Relaxed surfaces of MgB8H6 (C2/m)

Miller indices refer to the conventional cell with roughly a = 20.8 Å, b = 8.8 Å, c = 6.9 Å, beta = 92.9°. A slab's termination, or an adsorbate's site, needn't be the most stable one. Unless it was free, the lattice is the bulk crystal's, which may come from another functional.

A (001) slab (48 B, 36 H and 6 Mg atoms), relaxed in r2SCAN:
90
Lattice="8.8406 0 0 -4.4203 10.4733 0 0 0 26.9768" pbc="T T F"
H 4.329 8.294 6.996
H 5.672 5.693 7.154
H 2.774 5.735 7.361
Mg -1.507 5.85 8.012
B 4.342 7.722 8.042
H -1.366 3.66 8.139
B 5.154 6.162 8.18
H 1.656 3.556 8.277
B 3.425 6.182 8.251
H 0.302 6.15 8.401
H -1.941 8.041 8.614
H 1.935 8.195 8.939
B -3.005 7.587 8.995
B 2.969 7.64 9.147
B 1.013 3.814 9.244
B -0.76 3.852 9.186
H 4.367 3.916 9.214
B 4.374 5.097 9.328
B 0.168 5.361 9.347
B 4.463 8.567 9.617
Mg 0.056 0.357 9.774
B 5.902 5.963 9.838
B 2.968 6.005 9.953
B 0.057 2.586 10.141
B -1.416 5.173 10.239
B 1.563 5.15 10.346
B 5.388 7.449 10.683
B -1.417 3.452 10.769
B 3.619 7.468 10.752
B 1.489 3.421 10.882
B 4.481 5.907 10.876
H 6.383 2.906 10.951
B 0.056 5.973 10.974
H 2.489 2.845 11.172
H 0.058 7.128 11.255
H -2.783 7.845 11.623
H 3.043 7.915 11.738
B -0.008 3.207 11.801
B 0.901 4.744 11.91
B -0.885 4.763 11.86
H 4.532 5.304 11.933
H -0.059 2.487 12.794
H 1.49 5.034 12.934
H -1.518 5.052 12.854
Mg 4.463 7.137 12.901
Mg 0.043 4.176 14.001
H 2.902 6.261 14.048
H 5.911 6.279 13.968
H 4.361 8.826 14.108
H 0.112 6.009 14.969
B 3.535 6.55 15.042
B 5.321 6.569 14.992
B 4.412 8.106 15.101
H -1.377 3.398 15.164
H 1.637 3.468 15.279
H 4.478 4.185 15.647
H -1.931 8.468 15.73
B 4.477 5.34 15.928
B 0.06 5.407 16.026
B -2.932 7.892 16.02
H 1.963 8.407 15.951
B -0.801 3.845 16.15
B 3.003 7.861 16.133
B 0.968 3.864 16.219
B 5.983 6.163 16.556
B 3.004 6.14 16.663
B 4.478 8.727 16.761
B -1.453 5.308 16.949
Mg 0.056 0.483 17.128
B 1.482 5.35 17.064
B 0.043 2.746 17.285
B 4.588 5.952 17.555
B -0.046 6.216 17.574
H -0.053 7.398 17.688
B 3.66 7.461 17.716
B 5.433 7.499 17.658
B -1.452 3.673 17.755
B 1.416 3.727 17.907
H 6.355 3.118 17.963
H 2.479 3.272 18.288
H 4.722 5.163 18.501
H -2.765 7.757 18.625
B -0.996 5.131 18.651
B 0.734 5.151 18.722
H 3.054 7.653 18.763
B -0.079 3.591 18.86
Mg 2.914 5.463 18.89
H -1.646 5.578 19.541
H 1.251 5.62 19.748
H -0.091 3.019 19.905
